Relaxed structures: P-3m1 MgBr2(0001) on P-3m1 Ba5Nb4O15(0001)

7 cells of MgBr2(0001) on 3 of Ba5Nb4O15(0001), with [5-4-10] along [1-100]; the film is strained by −0.9% and −0.9% in the plane and +1.0% along its normal. The learned potential PET-MAD placed the film on the substrate, for up to three pairs of terminations. DFT then relaxed up to 6 Å on each side of the interface, with the rest of the substrate held and the rest of the film rigid, and the same atoms of each slab alone.

The interface (30 Ba, 42 Br, 21 Mg, 24 Nb and 90 O atoms), relaxed in r2SCAN+rVV10:
207
Lattice="0 10.0268 0 -8.6835 -5.0134 0 0 0 53.76" pbc="T T F"
Ba -8.682 -1.667 6.754
Ba -2.893 -1.667 6.754
Ba -5.788 3.347 6.754
O -7.272 -4.188 7.009
O -5.784 -1.636 7.014
O -7.212 0.81 7.013
O -4.378 0.825 7.009
O -1.423 0.81 7.013
O -8.678 3.378 7.014
O -2.889 3.378 7.014
O -4.318 5.823 7.013
O -1.483 5.839 7.009
Nb -5.789 0.001 7.828
Nb -0.001 0.001 7.828
Nb -2.895 5.015 7.828
Ba -5.79 -3.342 9.069
Ba -2.895 1.672 9.069
Ba -0.001 6.685 9.069
O -7.273 -0.859 9.324
O -4.302 -0.856 9.321
O -5.79 1.716 9.322
O -0.002 1.716 9.322
O -7.197 4.158 9.321
O -4.378 4.155 9.324
O -1.408 4.158 9.321
O -2.896 6.729 9.322
O -1.484 9.168 9.324
Nb -2.894 -1.67 10.368
Nb -5.789 3.344 10.368
Nb 0 3.344 10.368
O -7.236 -2.507 11.599
O -4.342 -2.507 11.599
Ba -5.789 0 11.599
O -2.894 0 11.599
Ba 0 0 11.599
O -7.236 2.507 11.599
O -4.342 2.507 11.599
O -1.447 2.507 11.599
O -5.789 5.013 11.599
Ba -2.894 5.013 11.599
O 0 5.013 11.599
O -1.447 7.52 11.599
Nb -5.789 -3.342 12.838
Nb -2.894 1.671 12.838
Nb 0 6.685 12.838
O -7.215 -4.165 13.861
O -5.789 -1.696 13.861
O -7.258 0.848 13.861
O -4.32 0.848 13.861
O -1.469 0.848 13.861
O -2.894 3.317 13.861
O -4.363 5.861 13.861
O -1.426 5.861 13.861
O 0 8.331 13.861
Ba -2.894 -1.671 14.056
Ba -5.789 3.342 14.056
Ba 0 3.342 14.056
Nb -5.789 0 15.333
Nb 0 0 15.333
Nb -2.894 5.013 15.333
O -7.215 -0.823 16.16
O -4.363 -0.823 16.16
O -1.426 -0.823 16.16
O -5.789 1.647 16.16
O 0 1.647 16.16
O -7.258 4.19 16.16
O -4.321 4.19 16.16
O -1.468 4.19 16.16
O -2.894 6.66 16.16
Ba -5.789 -3.342 16.638
Ba -2.894 1.671 16.638
Ba 0 6.685 16.638
Ba -2.894 -1.671 18.314
Ba -5.789 3.342 18.314
Ba 0 3.342 18.314
O -7.258 -4.19 18.792
O -5.789 -1.647 18.792
O -7.215 0.823 18.792
O -4.363 0.823 18.792
O -1.426 0.823 18.792
O -2.894 3.367 18.792
O -4.321 5.837 18.792
O -1.468 5.837 18.792
O 0 8.38 18.792
Nb -5.789 0 19.619
Nb 0 0 19.619
Nb -2.894 5.013 19.619
Ba -5.789 -3.342 20.896
Ba -2.894 1.671 20.896
Ba 0 6.685 20.896
O -7.258 -0.848 21.09
O -4.32 -0.848 21.09
O -1.469 -0.848 21.09
O -5.789 1.696 21.09
O 0 1.696 21.09
O -7.215 4.165 21.09
O -4.363 4.165 21.09
O -1.426 4.165 21.09
O -2.894 6.709 21.09
Nb -2.894 -1.671 22.114
Nb -5.789 3.342 22.114
Nb 0 3.342 22.114
O -7.236 -2.507 23.352
O -4.342 -2.507 23.352
Ba -5.789 0 23.352
O -2.894 0 23.352
Ba 0 0 23.352
O -7.236 2.507 23.352
O -4.342 2.507 23.352
O -1.447 2.507 23.352
O -5.789 5.013 23.352
Ba -2.894 5.013 23.352
O 0 5.013 23.352
O -1.447 7.52 23.352
Nb -5.789 -3.342 24.577
Nb -2.895 1.671 24.577
Nb 0.001 6.685 24.577
O -5.835 -1.714 25.631
O -4.282 0.817 25.631
O -7.251 0.897 25.631
O -1.457 0.896 25.623
O -2.938 3.301 25.631
O -7.179 5.827 25.623
O -1.39 5.832 25.63
O -4.356 5.907 25.63
O -0.047 8.317 25.623
Ba -8.681 -1.667 25.874
Ba -2.9 -1.671 25.873
Ba -5.787 3.337 25.874
Nb -5.789 0 27.129
Nb 0.001 0 27.105
Nb -2.895 5.013 27.117
O -8.521 -3.386 27.928
O -4.458 -0.955 27.945
O -7.282 -0.675 27.946
O -1.491 -0.674 27.926
O -5.626 1.63 27.945
O -7.355 4.058 27.928
O -1.562 4.066 27.943
O -4.382 4.333 27.944
O -2.741 6.641 27.943
Ba -2.878 1.676 28.174
Ba -5.792 6.668 28.176
Ba -0.014 6.695 28.173
Br -0.422 2.172 31.312
Br -6.612 4.332 31.312
Br -2.893 5.038 31.3
Br -1.646 8.613 31.312
Br -5.376 -2.098 31.372
Br -7.832 0.73 31.375
Br -4.155 1.444 31.374
Mg -7.042 -3.569 32.848
Mg -2.047 0.736 32.849
Mg -8.275 2.909 32.849
Mg -4.549 3.641 32.831
Mg -0.856 4.303 32.831
Mg -3.276 7.171 32.83
Mg -5.787 0.024 32.926
Br -8.682 -4.988 34.375
Br -7.462 -1.418 34.369
Br -3.701 -0.704 34.369
Br -6.2 2.197 34.369
Br -2.491 2.888 34.359
Br -4.956 5.766 34.358
Br -1.233 6.462 34.358
Br -5.372 -2.124 37.637
Br -7.853 0.741 37.637
Br -4.131 1.457 37.637
Br -0.41 2.174 37.637
Br -6.612 4.322 37.637
Br -2.891 5.038 37.637
Br -1.65 8.62 37.637
Mg -7.026 -3.556 39.147
Mg -5.785 0.025 39.147
Mg -2.064 0.741 39.147
Mg -8.266 2.89 39.147
Mg -4.545 3.606 39.147
Mg -0.823 4.322 39.147
Mg -3.304 7.187 39.147
Br -8.68 -4.989 40.657
Br -7.439 -1.408 40.657
Br -3.717 -0.692 40.657
Br -6.198 2.173 40.657
Br -2.477 2.89 40.657
Br -4.958 5.754 40.657
Br -1.236 6.471 40.657
Br -5.367 -2.124 43.964
Br -7.848 0.741 43.964
Br -4.126 1.457 43.964
Br -0.405 2.173 43.964
Br -6.607 4.322 43.964
Br -2.886 5.038 43.964
Br -1.645 8.619 43.964
Mg -7.019 -3.554 45.474
Mg -5.779 0.027 45.474
Mg -2.057 0.743 45.474
Mg -8.26 2.891 45.474
Mg -4.538 3.608 45.474
Mg -0.817 4.324 45.474
Mg -3.298 7.189 45.474
Br -8.675 -4.989 46.991
Br -7.435 -1.409 46.991
Br -3.713 -0.692 46.991
Br -6.194 2.172 46.991
Br -2.473 2.889 46.991
Br -4.954 5.753 46.991
Br -1.232 6.47 46.991

The strained slab of P-3m1 MgBr2(0001) alone (42 Br and 21 Mg atoms), relaxed in r2SCAN+rVV10:
63
Lattice="0 10.0268 0 -8.6835 -5.0134 0 0 0 28.8" pbc="T T F"
Br -5.373 -2.125 6.562
Br -7.854 0.74 6.561
Br -4.133 1.456 6.563
Br -0.412 2.171 6.563
Br -6.614 4.322 6.562
Br -2.891 5.037 6.561
Br -1.65 8.618 6.562
Mg -7.029 -3.555 8.078
Mg -5.788 0.025 8.079
Mg -2.068 0.74 8.08
Mg -8.268 2.891 8.078
Mg -4.546 3.607 8.078
Mg -0.824 4.322 8.078
Mg -3.305 7.187 8.078
Br -8.679 -4.99 9.588
Br -7.439 -1.41 9.59
Br -3.72 -0.695 9.589
Br -6.198 2.173 9.587
Br -2.477 2.887 9.587
Br -4.959 5.754 9.587
Br -1.236 6.468 9.588
Br -5.37 -2.129 12.885
Br -7.851 0.735 12.885
Br -4.129 1.452 12.885
Br -0.408 2.168 12.885
Br -6.61 4.316 12.885
Br -2.889 5.033 12.885
Br -1.648 8.614 12.885
Mg -7.024 -3.562 14.395
Mg -5.783 0.019 14.395
Mg -2.062 0.735 14.395
Mg -8.264 2.884 14.395
Mg -4.543 3.6 14.395
Mg -0.821 4.317 14.395
Mg -3.302 7.181 14.395
Br -8.677 -4.995 15.904
Br -7.437 -1.414 15.904
Br -3.715 -0.697 15.904
Br -6.196 2.167 15.904
Br -2.475 2.884 15.904
Br -4.956 5.748 15.904
Br -1.234 6.465 15.904
Br -5.364 -2.13 19.212
Br -7.845 0.735 19.212
Br -4.124 1.451 19.212
Br -0.403 2.167 19.212
Br -6.605 4.316 19.212
Br -2.884 5.032 19.212
Br -1.643 8.613 19.212
Mg -7.017 -3.56 20.722
Mg -5.777 0.021 20.722
Mg -2.055 0.737 20.722
Mg -8.258 2.886 20.722
Mg -4.536 3.602 20.722
Mg -0.815 4.318 20.722
Mg -3.296 7.183 20.722
Br -8.673 -4.995 22.239
Br -7.433 -1.414 22.239
Br -3.711 -0.698 22.239
Br -6.192 2.167 22.239
Br -2.471 2.883 22.239
Br -4.952 5.748 22.239
Br -1.23 6.464 22.239
